Relaxed structures: F-43m BAs(110) on Pmc21 ScAlN2(110) [wurtzite (10-10)]

2 cells of BAs(110) on 1 of ScAlN2(110), with [001] along [001]; the film is strained by +3.2% and +0.4% in the plane and −0.5% along its normal. The learned potential PET-MAD placed the film on the substrate, for up to three pairs of terminations. DFT then relaxed up to 6 Å on each side of the interface, with the rest of the substrate held and the rest of the film rigid, and the same atoms of each slab alone.

The strained slab of F-43m BAs(110) alone (28 As and 28 B atoms), relaxed in r2SCAN+rVV10:
56
Lattice="4.9339 0 0 0 6.7844 0 0 0 35.84" pbc="T T F"
As 3.874 0.957 6.893
As 3.874 4.35 6.894
B 2.869 2.653 7.415
B 2.869 6.046 7.415
B 0.13 0.957 8.677
As 1.319 2.653 8.675
B 0.13 4.349 8.677
As 1.318 6.046 8.675
As 3.83 0.957 10.352
B 2.609 2.653 10.364
As 3.83 4.349 10.352
B 2.609 6.045 10.364
B 0.13 0.956 12.034
As 1.36 2.652 12.034
B 0.13 4.348 12.034
As 1.36 6.044 12.034
As 3.827 0.956 13.715
B 2.597 2.652 13.716
As 3.827 4.348 13.715
B 2.597 6.044 13.716
B 0.13 0.956 15.397
As 1.36 2.652 15.396
B 0.13 4.348 15.397
As 1.36 6.044 15.396
As 3.827 0.956 17.078
B 2.597 2.652 17.078
As 3.827 4.348 17.078
B 2.597 6.044 17.078
B 0.13 0.956 18.759
As 1.36 2.652 18.759
B 0.13 4.348 18.759
As 1.36 6.044 18.759
As 3.827 0.956 20.44
B 2.597 2.652 20.44
As 3.827 4.348 20.44
B 2.597 6.044 20.44
B 0.13 0.956 22.121
As 1.36 2.652 22.121
B 0.13 4.348 22.121
As 1.36 6.044 22.121
As 3.827 0.956 23.802
B 2.597 2.652 23.802
As 3.827 4.348 23.802
B 2.597 6.044 23.802
B 0.138 0.954 25.471
As 1.368 2.652 25.479
B 0.138 4.346 25.471
As 1.368 6.044 25.479
As 3.786 0.956 27.165
B 2.6 2.651 27.164
As 3.786 4.349 27.165
B 2.6 6.043 27.164
B 0.393 0.958 28.43
B 0.393 4.351 28.43
As 1.403 2.653 28.939
As 1.403 6.045 28.939
